Relaxed surfaces of Fe2Pt4Cr (C2/m)

Miller indices refer to the conventional cell with roughly a = 9.4 Å, b = 5.5 Å, c = 15.8 Å, beta = 100.4°. A slab's termination, or an adsorbate's site, needn't be the most stable one. Unless it was free, the lattice is the bulk crystal's, which may come from another functional.

A (001) slab (4 Cr, 8 Fe and 16 Pt atoms, net moment 16.1 μB), relaxed in r2SCAN:
28
Lattice="5.425 0 0 2.6262 4.7469 0 0 0 27.6782" pbc="T T F"
Pt 1.581 0.932 7.191
Pt 4.269 0.914 7.249
Pt 2.866 3.293 7.249
Fe 5.636 3.323 7.293
Fe 6.948 4.097 9.343
Cr 2.949 1.739 9.402
Pt 5.651 1.741 9.493
Pt 4.259 4.102 9.493
Pt 3.052 0.202 11.642
Pt 1.654 2.572 11.642
Fe 4.361 2.571 11.625
Cr 0.344 0.203 11.657
Fe 1.75 1.032 13.839
Pt 4.462 1.032 13.839
Pt 3.063 3.405 13.839
Fe 5.775 3.405 13.839
Cr 3.155 1.86 16.021
Pt 5.873 1.861 16.036
Pt 4.472 4.238 16.036
Fe 7.19 4.239 16.053
Pt 3.274 0.322 18.186
Pt 1.867 2.709 18.186
Cr 0.551 0.325 18.277
Fe 4.602 2.713 18.335
Pt 4.656 1.149 20.429
Pt 3.259 3.517 20.429
Fe 5.914 3.487 20.385
Pt 1.919 1.131 20.487

A (001) slab with H added as an adsorbate (12 Cr, 24 Fe, 1 H and 48 Pt atoms, net moment 48.2 μB), relaxed in r2SCAN with the first 48 atoms held:
85
Lattice="8.0512 4.7469 0 -0.1726 9.4939 0 0 0 27.6782" pbc="T T F"
Pt 1.581 0.932 5.941
Pt 4.207 5.679 5.941
Pt 6.833 10.426 5.941
Fe 0.211 3.323 6.043
Pt 2.866 3.293 5.999
Fe 5.636 3.323 6.043
Pt 1.47 5.661 5.999
Pt 6.895 5.661 5.999
Pt 0.067 8.04 5.999
Pt 5.492 8.04 5.999
Fe 2.837 8.07 6.043
Pt 4.096 10.408 5.999
Fe 1.523 4.097 8.093
Fe 6.948 4.097 8.093
Fe 4.15 8.844 8.093
Pt 0.226 1.741 8.243
Cr 2.949 1.739 8.152
Pt 4.259 4.102 8.243
Cr 0.15 6.486 8.152
Pt 2.852 6.488 8.243
Cr 5.575 6.486 8.152
Pt 1.46 8.849 8.243
Pt 6.885 8.849 8.243
Pt 5.478 11.235 8.243
Cr 0.344 0.203 10.407
Pt 1.654 2.572 10.392
Fe 4.361 2.571 10.375
Pt 0.253 4.949 10.392
Cr 2.97 4.95 10.407
Pt 5.678 4.949 10.392
Fe 1.562 7.318 10.375
Pt 4.28 7.319 10.392
Fe 6.987 7.318 10.375
Pt 2.879 9.696 10.392
Cr 5.596 9.697 10.407
Pt 6.907 12.066 10.392
Fe 1.75 1.032 12.589
Fe 0.35 3.405 12.589
Pt 3.063 3.405 12.589
Fe 5.775 3.405 12.589
Pt 1.663 5.779 12.589
Fe 4.376 5.779 12.589
Pt 7.088 5.779 12.589
Pt 0.264 8.152 12.589
Fe 2.977 8.152 12.589
Pt 5.689 8.152 12.589
Pt 4.29 10.526 12.589
Fe 7.002 10.526 12.589
Pt 0.45 1.861 14.788
Cr 3.157 1.861 14.786
Fe 1.762 4.237 14.791
Pt 4.471 4.237 14.787
Fe 7.183 4.235 14.794
Cr 0.358 6.606 14.773
Pt 3.074 6.609 14.784
Cr 5.781 6.609 14.773
Pt 1.674 8.987 14.788
Fe 4.388 8.985 14.791
Pt 7.098 8.984 14.784
Pt 5.699 11.355 14.787
Pt 0.479 5.062 16.928
Pt 5.899 5.07 16.935
Pt 4.489 7.463 16.928
Pt 7.12 12.201 16.935
Cr 0.538 0.317 17.016
Pt 1.852 2.691 16.962
Cr 3.174 5.064 17.018
Pt 3.079 9.811 16.962
Cr 5.795 9.82 17.018
Fe 4.599 2.712 17.077
Fe 1.807 7.459 17.079
Fe 7.229 7.464 17.079
Fe 0.493 3.493 19.139
Fe 5.919 3.49 19.133
Fe 3.123 8.235 19.139
Pt 3.275 3.529 19.173
Pt 1.859 5.896 19.171
Pt 4.544 5.891 19.226
Pt 7.283 5.896 19.169
Pt 0.46 8.265 19.169
Pt 5.887 8.266 19.171
Pt 7.182 10.618 19.226
Pt 4.501 10.651 19.173
Pt 1.94 1.144 19.342
H 1.698 1.001 20.879

A (001) slab with H added as an adsorbate (12 Cr, 24 Fe, 1 H and 48 Pt atoms, net moment 48.3 μB), relaxed in r2SCAN with the first 48 atoms held:
85
Lattice="8.0512 4.7469 0 -0.1726 9.4939 0 0 0 27.6782" pbc="T T F"
Pt 1.581 0.932 5.941
Pt 4.207 5.679 5.941
Pt 6.833 10.426 5.941
Fe 0.211 3.323 6.043
Pt 2.866 3.293 5.999
Fe 5.636 3.323 6.043
Pt 1.47 5.661 5.999
Pt 6.895 5.661 5.999
Pt 0.067 8.04 5.999
Pt 5.492 8.04 5.999
Fe 2.837 8.07 6.043
Pt 4.096 10.408 5.999
Fe 1.523 4.097 8.093
Fe 6.948 4.097 8.093
Fe 4.15 8.844 8.093
Pt 0.226 1.741 8.243
Cr 2.949 1.739 8.152
Pt 4.259 4.102 8.243
Cr 0.15 6.486 8.152
Pt 2.852 6.488 8.243
Cr 5.575 6.486 8.152
Pt 1.46 8.849 8.243
Pt 6.885 8.849 8.243
Pt 5.478 11.235 8.243
Cr 0.344 0.203 10.407
Pt 1.654 2.572 10.392
Fe 4.361 2.571 10.375
Pt 0.253 4.949 10.392
Cr 2.97 4.95 10.407
Pt 5.678 4.949 10.392
Fe 1.562 7.318 10.375
Pt 4.28 7.319 10.392
Fe 6.987 7.318 10.375
Pt 2.879 9.696 10.392
Cr 5.596 9.697 10.407
Pt 6.907 12.066 10.392
Fe 1.75 1.032 12.589
Fe 0.35 3.405 12.589
Pt 3.063 3.405 12.589
Fe 5.775 3.405 12.589
Pt 1.663 5.779 12.589
Fe 4.376 5.779 12.589
Pt 7.088 5.779 12.589
Pt 0.264 8.152 12.589
Fe 2.977 8.152 12.589
Pt 5.689 8.152 12.589
Pt 4.29 10.526 12.589
Fe 7.002 10.526 12.589
Pt 0.451 1.862 14.789
Cr 3.157 1.862 14.776
Fe 1.766 4.237 14.797
Pt 4.475 4.239 14.785
Fe 7.191 4.24 14.806
Cr 0.36 6.61 14.773
Pt 3.076 6.608 14.781
Cr 5.785 6.609 14.773
Pt 1.675 8.987 14.789
Fe 4.39 8.988 14.797
Pt 7.099 8.987 14.781
Pt 5.703 11.358 14.785
Pt 1.864 2.704 16.945
Pt 0.477 5.066 16.926
Pt 5.907 5.076 16.941
Pt 4.491 7.459 16.926
Pt 3.095 9.816 16.945
Pt 7.129 12.205 16.941
Cr 0.548 0.323 17.032
Cr 3.177 5.069 17.017
Cr 5.801 9.82 17.017
Fe 4.607 2.716 17.076
Fe 1.803 7.46 17.083
Fe 7.228 7.461 17.083
Fe 0.483 3.5 19.129
Fe 5.904 3.481 19.142
Fe 3.124 8.222 19.129
Pt 3.265 3.52 19.169
Pt 1.852 5.892 19.169
Pt 4.533 5.885 19.226
Pt 7.256 5.895 19.229
Pt 0.447 8.242 19.229
Pt 5.88 8.262 19.169
Pt 4.488 10.647 19.169
Pt 7.171 10.612 19.226
Pt 1.934 1.141 19.296
H 0.672 0.396 20.254

A (001) slab with H added as an adsorbate (12 Cr, 24 Fe, 1 H and 48 Pt atoms, net moment 48.3 μB), relaxed in r2SCAN with the first 48 atoms held:
85
Lattice="8.0512 4.7469 0 -0.1726 9.4939 0 0 0 27.6782" pbc="T T F"
Pt 1.581 0.932 5.941
Pt 4.207 5.679 5.941
Pt 6.833 10.426 5.941
Fe 0.211 3.323 6.043
Pt 2.866 3.293 5.999
Fe 5.636 3.323 6.043
Pt 1.47 5.661 5.999
Pt 6.895 5.661 5.999
Pt 0.067 8.04 5.999
Pt 5.492 8.04 5.999
Fe 2.837 8.07 6.043
Pt 4.096 10.408 5.999
Fe 1.523 4.097 8.093
Fe 6.948 4.097 8.093
Fe 4.15 8.844 8.093
Pt 0.226 1.741 8.243
Cr 2.949 1.739 8.152
Pt 4.259 4.102 8.243
Cr 0.15 6.486 8.152
Pt 2.852 6.488 8.243
Cr 5.575 6.486 8.152
Pt 1.46 8.849 8.243
Pt 6.885 8.849 8.243
Pt 5.478 11.235 8.243
Cr 0.344 0.203 10.407
Pt 1.654 2.572 10.392
Fe 4.361 2.571 10.375
Pt 0.253 4.949 10.392
Cr 2.97 4.95 10.407
Pt 5.678 4.949 10.392
Fe 1.562 7.318 10.375
Pt 4.28 7.319 10.392
Fe 6.987 7.318 10.375
Pt 2.879 9.696 10.392
Cr 5.596 9.697 10.407
Pt 6.907 12.066 10.392
Fe 1.75 1.032 12.589
Fe 0.35 3.405 12.589
Pt 3.063 3.405 12.589
Fe 5.775 3.405 12.589
Pt 1.663 5.779 12.589
Fe 4.376 5.779 12.589
Pt 7.088 5.779 12.589
Pt 0.264 8.152 12.589
Fe 2.977 8.152 12.589
Pt 5.689 8.152 12.589
Pt 4.29 10.526 12.589
Fe 7.002 10.526 12.589
Pt 0.452 1.859 14.784
Fe 1.765 4.241 14.799
Pt 4.474 4.239 14.781
Cr 0.361 6.607 14.778
Pt 3.075 6.609 14.785
Cr 5.786 6.609 14.772
Pt 1.678 8.986 14.786
Fe 4.393 8.987 14.804
Pt 7.105 8.986 14.784
Cr 2.988 11.354 14.776
Pt 5.703 11.354 14.79
Fe 7.019 13.73 14.8
Pt 1.868 2.712 16.927
Pt 5.901 5.067 16.931
Pt 4.495 7.457 16.935
Pt 3.117 9.826 16.947
Pt 7.118 12.199 16.944
Pt 0.461 5.067 16.954
Cr 3.175 5.071 17.019
Cr 0.383 9.813 17.018
Cr 5.804 9.816 17.03
Fe 1.807 7.463 17.076
Fe 7.233 7.459 17.084
Fe 4.432 12.205 17.085
Fe 0.499 3.474 19.141
Fe 5.91 3.512 19.119
Fe 3.122 8.225 19.138
Pt 1.919 1.135 19.225
Pt 3.251 3.516 19.172
Pt 1.863 5.899 19.17
Pt 4.547 5.866 19.233
Pt 7.287 5.882 19.175
Pt 5.896 8.237 19.179
Pt 0.479 8.265 19.171
Pt 4.47 10.623 19.237
Pt 7.199 10.607 19.3
H 5.839 10.885 20.354

A (001) slab with O added as an adsorbate (12 Cr, 24 Fe, 1 O and 48 Pt atoms, net moment 48.7 μB), relaxed in r2SCAN with the first 48 atoms held:
85
Lattice="8.0512 4.7469 0 -0.1726 9.4939 0 0 0 27.6782" pbc="T T F"
Pt 1.581 0.932 5.941
Pt 4.207 5.679 5.941
Pt 6.833 10.426 5.941
Fe 0.211 3.323 6.043
Pt 2.866 3.293 5.999
Fe 5.636 3.323 6.043
Pt 1.47 5.661 5.999
Pt 6.895 5.661 5.999
Pt 0.067 8.04 5.999
Pt 5.492 8.04 5.999
Fe 2.837 8.07 6.043
Pt 4.096 10.408 5.999
Fe 1.523 4.097 8.093
Fe 6.948 4.097 8.093
Fe 4.15 8.844 8.093
Pt 0.226 1.741 8.243
Cr 2.949 1.739 8.152
Pt 4.259 4.102 8.243
Cr 0.15 6.486 8.152
Pt 2.852 6.488 8.243
Cr 5.575 6.486 8.152
Pt 1.46 8.849 8.243
Pt 6.885 8.849 8.243
Pt 5.478 11.235 8.243
Cr 0.344 0.203 10.407
Pt 1.654 2.572 10.392
Fe 4.361 2.571 10.375
Pt 0.253 4.949 10.392
Cr 2.97 4.95 10.407
Pt 5.678 4.949 10.392
Fe 1.562 7.318 10.375
Pt 4.28 7.319 10.392
Fe 6.987 7.318 10.375
Pt 2.879 9.696 10.392
Cr 5.596 9.697 10.407
Pt 6.907 12.066 10.392
Fe 1.75 1.032 12.589
Fe 0.35 3.405 12.589
Pt 3.063 3.405 12.589
Fe 5.775 3.405 12.589
Pt 1.663 5.779 12.589
Fe 4.376 5.779 12.589
Pt 7.088 5.779 12.589
Pt 0.264 8.152 12.589
Fe 2.977 8.152 12.589
Pt 5.689 8.152 12.589
Pt 4.29 10.526 12.589
Fe 7.002 10.526 12.589
Pt 0.452 1.863 14.781
Fe 1.766 4.248 14.798
Pt 4.477 4.239 14.783
Cr 0.363 6.614 14.793
Pt 3.079 6.613 14.78
Cr 5.79 6.607 14.78
Pt 1.683 8.993 14.786
Fe 4.392 8.988 14.8
Pt 7.109 8.991 14.779
Cr 2.991 11.355 14.778
Pt 5.707 11.36 14.789
Fe 7.02 13.73 14.813
Pt 1.875 2.723 16.917
Pt 5.896 5.058 16.946
Pt 4.497 7.458 16.933
Cr 0.55 0.328 17.01
Pt 0.449 5.072 16.966
Cr 3.179 5.081 17.008
Pt 3.127 9.833 16.957
Cr 5.805 9.809 17.012
Pt 7.106 12.202 16.964
Fe 4.605 2.715 17.072
Fe 1.809 7.474 17.061
Fe 7.24 7.463 17.08
Fe 3.147 8.255 19.127
Pt 1.895 1.175 19.215
Fe 0.505 3.497 19.152
Pt 3.241 3.539 19.153
Pt 1.909 5.93 19.158
Pt 4.565 5.878 19.239
Pt 7.292 5.885 19.182
Pt 5.908 8.236 19.171
Pt 0.513 8.278 19.16
Pt 4.434 10.618 19.199
Fe 5.935 3.598 19.321
Pt 7.285 10.569 19.305
O 5.831 11.566 20.413

A (001) slab (12 Cr, 24 Fe and 48 Pt atoms, net moment 48.2 μB), relaxed in r2SCAN with the first 48 atoms held:
84
Lattice="8.0512 4.7469 0 -0.1726 9.4939 0 0 0 27.6782" pbc="T T F"
Pt 1.581 0.932 5.941
Pt 4.207 5.679 5.941
Pt 6.833 10.426 5.941
Fe 0.211 3.323 6.043
Pt 2.866 3.293 5.999
Fe 5.636 3.323 6.043
Pt 1.47 5.661 5.999
Pt 6.895 5.661 5.999
Pt 0.067 8.04 5.999
Pt 5.492 8.04 5.999
Fe 2.837 8.07 6.043
Pt 4.096 10.408 5.999
Fe 1.523 4.097 8.093
Fe 6.948 4.097 8.093
Fe 4.15 8.844 8.093
Pt 0.226 1.741 8.243
Cr 2.949 1.739 8.152
Pt 4.259 4.102 8.243
Cr 0.15 6.486 8.152
Pt 2.852 6.488 8.243
Cr 5.575 6.486 8.152
Pt 1.46 8.849 8.243
Pt 6.885 8.849 8.243
Pt 5.478 11.235 8.243
Cr 0.344 0.203 10.407
Pt 1.654 2.572 10.392
Fe 4.361 2.571 10.375
Pt 0.253 4.949 10.392
Cr 2.97 4.95 10.407
Pt 5.678 4.949 10.392
Fe 1.562 7.318 10.375
Pt 4.28 7.319 10.392
Fe 6.987 7.318 10.375
Pt 2.879 9.696 10.392
Cr 5.596 9.697 10.407
Pt 6.907 12.066 10.392
Fe 1.75 1.032 12.589
Fe 0.35 3.405 12.589
Pt 3.063 3.405 12.589
Fe 5.775 3.405 12.589
Pt 1.663 5.779 12.589
Fe 4.376 5.779 12.589
Pt 7.088 5.779 12.589
Pt 0.264 8.152 12.589
Fe 2.977 8.152 12.589
Pt 5.689 8.152 12.589
Pt 4.29 10.526 12.589
Fe 7.002 10.526 12.589
Pt 0.449 1.862 14.785
Cr 3.158 1.862 14.774
Fe 1.766 4.24 14.802
Pt 4.474 4.238 14.785
Fe 7.19 4.239 14.801
Cr 0.36 6.609 14.774
Pt 3.077 6.609 14.785
Cr 5.784 6.61 14.774
Pt 1.675 8.986 14.785
Fe 4.391 8.986 14.801
Pt 7.101 8.986 14.784
Pt 5.703 11.356 14.785
Pt 1.869 2.709 16.935
Pt 0.475 5.068 16.937
Pt 5.903 5.071 16.935
Pt 4.494 7.457 16.937
Pt 3.104 9.818 16.936
Pt 7.12 12.204 16.936
Cr 3.177 5.072 17.024
Cr 0.379 9.818 17.024
Cr 5.803 9.819 17.022
Fe 1.809 7.462 17.087
Fe 7.233 7.463 17.085
Fe 4.435 12.209 17.087
Fe 0.494 3.489 19.14
Fe 5.918 3.491 19.145
Fe 3.119 8.235 19.139
Pt 1.922 1.133 19.236
Pt 3.262 3.518 19.179
Pt 1.861 5.9 19.179
Pt 4.55 5.877 19.235
Pt 7.286 5.899 19.18
Pt 0.464 8.266 19.179
Pt 5.891 8.266 19.179
Pt 4.487 10.647 19.181
Pt 7.174 10.626 19.239
